Relaxed structures: HfTi2N

Films of HfTi2N with (100) faces were cut to different thicknesses. Each has the bulk's composition, and bare surfaces. Indices refer to the conventional cell of the ordered crystal (Cmmm). The in-plane lattice was held at the bulk's, and all atoms relaxed.

HfTi2N (Cmmm), relaxed in r2SCAN+SOC:
{"group": "Cmmm", "cell": {"a": 4.598, "b": 8.456, "c": 3.046}, "sites": [["Hf", "2a", 0, 0, 0], ["N", "2b", 0, 0.5, 0], ["Ti", "4j", 0, 0.3383, 0.5]]}

The (100) surface of HfTi2N (Cmmm), 4.6 Å film, relaxed in r2SCAN:
8
Lattice="8.458 0 0 0 3.0472 0 0 0 15.2782" pbc="T T F"
N 0 0 6.363
Ti 1.36 1.524 6.51
Ti 7.098 1.524 6.51
Hf 4.229 0 6.639
Hf 0 0 8.64
Ti 2.869 1.524 8.768
Ti 5.589 1.524 8.768
N 4.229 0 8.915

The (100) surface of HfTi2N (Cmmm), 4.6 Å film, relaxed in PBEsol:
8
Lattice="8.3889 0 0 0 3.0278 0 0 0 15.2782" pbc="T T F"
N 0 0 6.346
Ti 1.349 1.514 6.51
Ti 7.04 1.514 6.51
Hf 4.194 0 6.671
Hf 0 0 8.607
Ti 2.846 1.514 8.769
Ti 5.543 1.514 8.769
N 4.194 0 8.932

The (100) surface of HfTi2N (Cmmm), 4.6 Å film, relaxed in r2SCAN+SOC:
8
Lattice="8.4557 0 0 0 3.0461 0 0 0 15.2782" pbc="T T F"
N 0 0 6.362
Ti 1.36 1.523 6.509
Ti 7.095 1.523 6.509
Hf 4.228 0 6.641
Hf 0 0 8.637
Ti 2.867 1.523 8.769
Ti 5.588 1.523 8.769
N 4.228 0 8.917

The (100) surface of HfTi2N (Cmmm), 6.8 Å film, relaxed in r2SCAN:
12
Lattice="8.458 0 0 0 3.0472 0 0 0 17.5564" pbc="T T F"
N 0 0 6.379
Ti 1.362 1.524 6.503
Ti 7.096 1.524 6.503
Hf 4.229 0 6.594
Hf 0 0 8.778
N 4.229 0 8.778
Ti 2.823 1.524 8.778
Ti 5.635 1.524 8.778
Hf 4.229 0 10.962
Ti 1.362 1.524 11.054
Ti 7.096 1.524 11.054
N 0 0 11.177

The (100) surface of HfTi2N (Cmmm), 6.8 Å film, relaxed in PBEsol:
12
Lattice="8.3889 0 0 0 3.0278 0 0 0 17.5564" pbc="T T F"
N 0 0 6.403
Ti 1.351 1.514 6.526
Ti 7.038 1.514 6.526
Hf 4.194 0 6.614
Hf 0 0 8.778
N 4.194 0 8.778
Ti 2.804 1.514 8.778
Ti 5.585 1.514 8.778
Hf 4.194 0 10.943
Ti 1.351 1.514 11.03
Ti 7.038 1.514 11.03
N 0 0 11.153

The (100) surface of HfTi2N (Cmmm), 6.8 Å film, relaxed in r2SCAN+SOC:
12
Lattice="8.4557 0 0 0 3.0461 0 0 0 17.5564" pbc="T T F"
N 0 0 6.38
Ti 1.362 1.523 6.503
Ti 7.093 1.523 6.503
Hf 4.228 0 6.596
Hf 0 0 8.778
N 4.228 0 8.778
Ti 2.82 1.523 8.778
Ti 5.635 1.523 8.778
Hf 4.228 0 10.96
Ti 1.362 1.523 11.053
Ti 7.093 1.523 11.053
N 0 0 11.177

The (100) surface of HfTi2N (Cmmm), 9.1 Å film, relaxed in r2SCAN:
16
Lattice="8.458 0 0 0 3.0472 0 0 0 19.8345" pbc="T T F"
N 0 0 6.37
Ti 1.362 1.524 6.503
Ti 7.096 1.524 6.503
Hf 4.229 0 6.574
Hf 0 0 8.758
N 4.229 0 8.781
Ti 2.852 1.524 8.771
Ti 5.605 1.524 8.771
N 0 0 11.053
Hf 4.229 0 11.077
Ti 1.377 1.524 11.064
Ti 7.081 1.524 11.064
Hf 0 0 13.261
Ti 2.867 1.524 13.331
Ti 5.591 1.524 13.331
N 4.229 0 13.465

The (100) surface of HfTi2N (Cmmm), 9.1 Å film, relaxed in PBEsol:
16
Lattice="8.3889 0 0 0 3.0278 0 0 0 19.8345" pbc="T T F"
N 0 0 6.39
Ti 1.351 1.514 6.527
Ti 7.038 1.514 6.527
Hf 4.194 0 6.617
Hf 0 0 8.759
N 4.194 0 8.807
Ti 2.827 1.514 8.788
Ti 5.562 1.514 8.788
N 0 0 11.027
Ti 1.367 1.514 11.046
Ti 7.021 1.514 11.046
Hf 4.194 0 11.076
Hf 0 0 13.217
Ti 2.844 1.514 13.308
Ti 5.545 1.514 13.308
N 4.194 0 13.445

The (100) surface of HfTi2N (Cmmm), 9.1 Å film, relaxed in r2SCAN+SOC:
16
Lattice="8.4557 0 0 0 3.0461 0 0 0 19.8345" pbc="T T F"
N 0 0 6.372
Ti 1.362 1.523 6.504
Ti 7.093 1.523 6.504
Hf 4.228 0 6.577
Hf 0 0 8.759
N 4.228 0 8.782
Ti 2.851 1.523 8.772
Ti 5.605 1.523 8.772
N 0 0 11.053
Hf 4.228 0 11.076
Ti 1.377 1.523 11.063
Ti 7.078 1.523 11.063
Hf 0 0 13.258
Ti 2.865 1.523 13.33
Ti 5.59 1.523 13.33
N 4.228 0 13.463

The (100) surface of HfTi2N (Cmmm), 11.4 Å film, relaxed in r2SCAN:
20
Lattice="8.458 0 0 0 3.0472 0 0 0 22.1127" pbc="T T F"
N 0 0 6.354
Ti 1.363 1.524 6.485
Ti 7.095 1.524 6.485
Hf 4.229 0 6.564
Hf 0 0 8.739
N 4.229 0 8.768
Ti 2.851 1.524 8.765
Ti 5.607 1.524 8.765
N 0 0 11.056
Hf 4.229 0 11.056
Ti 1.365 1.524 11.056
Ti 7.093 1.524 11.056
N 4.229 0 13.345
Ti 2.851 1.524 13.348
Ti 5.607 1.524 13.348
Hf 0 0 13.374
Hf 4.229 0 15.549
Ti 1.363 1.524 15.627
Ti 7.095 1.524 15.627
N 0 0 15.759

The (100) surface of HfTi2N (Cmmm), 11.4 Å film, relaxed in PBEsol:
20
Lattice="8.3889 0 0 0 3.0278 0 0 0 22.1127" pbc="T T F"
N 0 0 6.395
Ti 1.352 1.514 6.526
Ti 7.037 1.514 6.526
Hf 4.194 0 6.609
Hf 0 0 8.762
N 4.194 0 8.793
Ti 2.826 1.514 8.788
Ti 5.563 1.514 8.788
N 0 0 11.056
Hf 4.194 0 11.056
Ti 1.358 1.514 11.056
Ti 7.031 1.514 11.056
N 4.194 0 13.319
Ti 2.826 1.514 13.324
Ti 5.563 1.514 13.324
Hf 0 0 13.351
Hf 4.194 0 15.504
Ti 1.352 1.514 15.587
Ti 7.037 1.514 15.587
N 0 0 15.718

The (100) surface of HfTi2N (Cmmm), 11.4 Å film, relaxed in r2SCAN+SOC:
20
Lattice="8.4557 0 0 0 3.0461 0 0 0 22.1127" pbc="T T F"
N 0 0 6.356
Ti 1.363 1.523 6.488
Ti 7.092 1.523 6.488
Hf 4.228 0 6.567
Hf 0 0 8.741
N 4.228 0 8.769
Ti 2.849 1.523 8.767
Ti 5.607 1.523 8.767
N 0 0 11.056
Hf 4.228 0 11.056
Ti 1.365 1.523 11.056
Ti 7.09 1.523 11.056
N 4.228 0 13.344
Ti 2.849 1.523 13.346
Ti 5.607 1.523 13.346
Hf 0 0 13.372
Hf 4.228 0 15.545
Ti 1.363 1.523 15.625
Ti 7.092 1.523 15.625
N 0 0 15.756
